Relaxed surfaces of Ti5C4O (R-3m)

Miller indices refer to the conventional cell with roughly a = 3.1 Å, c = 37.6 Å. A slab's termination, or an adsorbate's site, needn't be the most stable one. Unless it was free, the lattice is the bulk crystal's, which may come from another functional.

A (0001) slab (4 C, 1 O and 5 Ti atoms), relaxed in r2SCAN with the first 4 atoms held:
10
Lattice="3.0576 0 0 -1.5288 2.6479 0 0 0 25.8149" pbc="T T F"
Ti 0 0 11.138
C 0 1.765 12.337
Ti 1.529 0.883 13.589
C 0 0 14.841
O 0 0 7.688
Ti 0 1.765 8.568
C 1.529 0.883 9.874
Ti 0 1.765 16.036
C 1.529 0.883 17.421
Ti 0 0 18.45

A (0001) slab (12 C, 3 O and 15 Ti atoms), relaxed in r2SCAN with the first 9 atoms held:
30
Lattice="5.2958 0 0 2.6479 4.5863 0 0 0 27.1774" pbc="T T F"
C 1.765 0 12.337
C 4.413 1.529 12.337
C 1.765 3.058 12.337
Ti 3.531 0 13.589
Ti 0.883 1.529 13.589
Ti 3.531 3.058 13.589
C 0 0 14.841
C 2.648 1.529 14.841
C 5.296 3.058 14.841
O 0 0 7.635
O 2.648 1.529 7.635
Ti 1.659 0.185 8.662
Ti 4.307 1.345 8.663
Ti 1.979 3.058 8.662
C 6.163 1.556 9.801
C 3.562 3.058 9.801
C 6.163 4.559 9.8
Ti 5.295 3.057 11.112
Ti 0 0.001 11.175
Ti 2.648 1.529 11.175
Ti 4.413 1.529 15.992
Ti 1.765 3.057 16.037
Ti 4.413 4.586 16.037
C 3.534 0.007 17.388
C 6.17 1.528 17.389
C 3.534 3.05 17.389
Ti 5.235 0.104 18.475
Ti 2.769 1.528 18.475
Ti 5.235 2.952 18.474
O 4.413 1.529 19.554
